Relaxed structures: CsGaSbH

In CsGaSbH, a fraction x of the Sb atoms was replaced by As. Every composition used one cell of 12 atoms with 3 of these sites, and the atoms and the lattice relaxed.

CsGaSbH (P3m1), relaxed in HSE06 (our DFT code):
{"group": "P3m1", "cell": {"a": 4.44, "c": 6.711}, "sites": [["Cs", "1a", 0, 0, 0.0334], ["Ga", "1b", "1/3", "2/3", 0.4581], ["H", "1b", "1/3", "2/3", 0.2147], ["Sb", "1c", "2/3", "1/3", 0.5873]]}

CsGaSbH (P3m1), relaxed in WC (GPAW):
{"group": "P3m1", "cell": {"a": 4.411, "c": 6.543}, "sites": [["Cs", "1a", 0, 0, 0.0386], ["Ga", "1b", "1/3", "2/3", 0.459], ["H", "1b", "1/3", "2/3", 0.2042], ["Sb", "1c", "2/3", "1/3", 0.5916]]}

CsGaSbH (P3m1), relaxed in MS1 (VASP):
{"group": "P3m1", "cell": {"a": 4.454, "c": 6.807}, "sites": [["Cs", "1a", 0, 0, 0.0329], ["Ga", "1b", "1/3", "2/3", 0.4567], ["H", "1b", "1/3", "2/3", 0.2187], ["Sb", "1c", "2/3", "1/3", 0.5851]]}

CsGaSbH (P3m1), relaxed in LAK (VASP):
{"group": "P3m1", "cell": {"a": 4.521, "c": 6.82}, "sites": [["Cs", "1a", 0, 0, 0.032], ["Ga", "1b", "1/3", "2/3", 0.4578], ["H", "1b", "1/3", "2/3", 0.2154], ["Sb", "1c", "2/3", "1/3", 0.5881]]}

CsGaSbH (P3m1), relaxed in PBE0-1/3 (our DFT code):
{"group": "P3m1", "cell": {"a": 4.422, "c": 6.687}, "sites": [["Cs", "1a", 0, 0, 0.0331], ["Ga", "1b", "1/3", "2/3", 0.4585], ["H", "1b", "1/3", "2/3", 0.2152], ["Sb", "1c", "2/3", "1/3", 0.5866]]}

CsGaSbH (P3m1), relaxed in optB88-vdW (CP2K):
{"group": "P3m1", "cell": {"a": 4.519, "c": 6.572}, "sites": [["Cs", "1a", 0, 0, 0.9641], ["Ga", "1b", "1/3", "2/3", 0.5436], ["H", "1b", "1/3", "2/3", 0.7919], ["Sb", "1c", "2/3", "1/3", 0.407]]}

Cs3Ga3Sb2AsH3 (R3), relaxed in PBEsol (our DFT code):
{"group": "R3", "cell": {"a": 7.461, "c": 19.494}, "sites": [["As", "3a", 0, 0, 0.1325], ["Cs", "9b", 0.0245, 0.3393, 0.6571], ["Ga", "9b", 0.0031, 0.6904, 0.1792], ["H", "9b", 0.0064, 0.6984, 0.2629], ["Sb", "3a", 0, 0, 0.4688], ["Sb", "3a", 0, 0, 0.8076]]}

Cs3Ga3Sb2AsH3 (R3), relaxed in r2SCAN (our DFT code):
{"group": "R3", "cell": {"a": 7.505, "c": 19.967}, "sites": [["As", "3a", 0, 0, 0.1996], ["Cs", "9b", 0.0058, 0.3584, 0.0085], ["Ga", "9b", 0.0244, 0.6697, 0.8208], ["H", "9b", 0.0339, 0.6732, 0.7396], ["Sb", "3a", 0, 0, 0.5243], ["Sb", "3a", 0, 0, 0.863]]}

Cs3Ga3Sb2AsH3 (R3), relaxed in WC (GPAW):
{"group": "R3", "cell": {"a": 7.475, "c": 19.56}, "sites": [["As", "3a", 0, 0, 0.8679], ["Cs", "9b", 0.0059, 0.3571, 0.6765], ["Ga", "9b", 0.0227, 0.6697, 0.4879], ["H", "9b", 0.0311, 0.673, 0.4028], ["Sb", "3a", 0, 0, 0.1927], ["Sb", "3a", 0, 0, 0.5314]]}

Cs3Ga3Sb2AsH3 (R3), relaxed in MS1 (VASP):
{"group": "R3", "cell": {"a": 7.546, "c": 20.175}, "sites": [["As", "3a", 0, 0, 0.5308], ["Cs", "9b", 0.0072, 0.3536, 0.3408], ["Ga", "9b", 0.021, 0.6704, 0.1544], ["H", "9b", 0.0273, 0.6746, 0.0739], ["Sb", "3a", 0, 0, 0.197], ["Sb", "3a", 0, 0, 0.8585]]}

Cs3Ga3Sb2AsH3 (R3), relaxed in LAK (VASP):
{"group": "R3", "cell": {"a": 7.633, "c": 20.384}, "sites": [["As", "3a", 0, 0, 0.4686], ["Cs", "9b", 0.0238, 0.342, 0.9916], ["Ga", "9b", 0.0044, 0.6905, 0.5129], ["H", "9b", 0.0092, 0.6979, 0.5937], ["Sb", "3a", 0, 0, 0.1413], ["Sb", "3a", 0, 0, 0.8021]]}

Cs3Ga3Sb2AsH3 (R3), relaxed in PBE0-1/3 (our DFT code):
{"group": "R3", "cell": {"a": 7.485, "c": 19.977}, "sites": [["As", "3a", 0, 0, 0.1993], ["Cs", "9b", 0.0057, 0.3563, 0.008], ["Ga", "9b", 0.0236, 0.6696, 0.8211], ["H", "9b", 0.0318, 0.673, 0.7397], ["Sb", "3a", 0, 0, 0.5246], ["Sb", "3a", 0, 0, 0.863]]}

Cs3Ga3SbAs2H3 (R3), relaxed in PBEsol (our DFT code):
{"group": "R3", "cell": {"a": 7.298, "c": 19.438}, "sites": [["As", "3a", 0, 0, 0.1314], ["As", "3a", 0, 0, 0.8058], ["Cs", "9b", 0.0108, 0.3573, 0.3266], ["Ga", "9b", 0.0229, 0.6844, 0.8445], ["H", "9b", 0.0299, 0.6803, 0.9283], ["Sb", "3a", 0, 0, 0.4713]]}

Cs3Ga3SbAs2H3 (R3), relaxed in r2SCAN (our DFT code):
{"group": "R3", "cell": {"a": 7.335, "c": 19.906}, "sites": [["As", "3a", 0, 0, 0.474], ["As", "3a", 0, 0, 0.7995], ["Cs", "9b", 0.0103, 0.3574, 0.9944], ["Ga", "9b", 0.0233, 0.6846, 0.5111], ["H", "9b", 0.0313, 0.681, 0.5925], ["Sb", "3a", 0, 0, 0.1392]]}

Cs3Ga3SbAs2H3 (R3), relaxed in PBE0-1/3 (our DFT code):
{"group": "R3", "cell": {"a": 7.318, "c": 19.922}, "sites": [["As", "3a", 0, 0, 0.1936], ["As", "3a", 0, 0, 0.8666], ["Cs", "9b", 0.0215, 0.3438, 0.0051], ["Ga", "9b", 0.0043, 0.6484, 0.4892], ["H", "9b", 0.0135, 0.6511, 0.4076], ["Sb", "3a", 0, 0, 0.5273]]}

CsGaAsH (P3m1), relaxed in HSE06 (our DFT code):
{"group": "P3m1", "cell": {"a": 4.146, "c": 6.658}, "sites": [["As", "1a", 0, 0, 0.4106], ["Cs", "1b", "1/3", "2/3", 0.9936], ["Ga", "1c", "2/3", "1/3", 0.5287], ["H", "1c", "2/3", "1/3", 0.7738]]}

CsGaAsH (P3m1), relaxed in WC (GPAW):
{"group": "P3m1", "cell": {"a": 4.138, "c": 6.5}, "sites": [["As", "1c", "2/3", "1/3", 0.4064], ["Cs", "1a", 0, 0, 0.9878], ["Ga", "1b", "1/3", "2/3", 0.5283], ["H", "1b", "1/3", "2/3", 0.7841]]}

CsGaAsH (P3m1), relaxed in MS1 (VASP):
{"group": "P3m1", "cell": {"a": 4.166, "c": 6.717}, "sites": [["As", "1c", "2/3", "1/3", 0.4123], ["Cs", "1a", 0, 0, 0.9938], ["Ga", "1b", "1/3", "2/3", 0.5297], ["H", "1b", "1/3", "2/3", 0.7708]]}

CsGaAsH (P3m1), relaxed in LAK (VASP):
{"group": "P3m1", "cell": {"a": 4.196, "c": 6.779}, "sites": [["As", "1c", "2/3", "1/3", 0.4118], ["Cs", "1a", 0, 0, 0.9933], ["Ga", "1b", "1/3", "2/3", 0.5292], ["H", "1b", "1/3", "2/3", 0.7723]]}

CsGaAsH (P3m1), relaxed in PBE0-1/3 (our DFT code):
{"group": "P3m1", "cell": {"a": 4.13, "c": 6.637}, "sites": [["As", "1a", 0, 0, 0.4113], ["Cs", "1b", "1/3", "2/3", 0.9936], ["Ga", "1c", "2/3", "1/3", 0.5283], ["H", "1c", "2/3", "1/3", 0.7734]]}
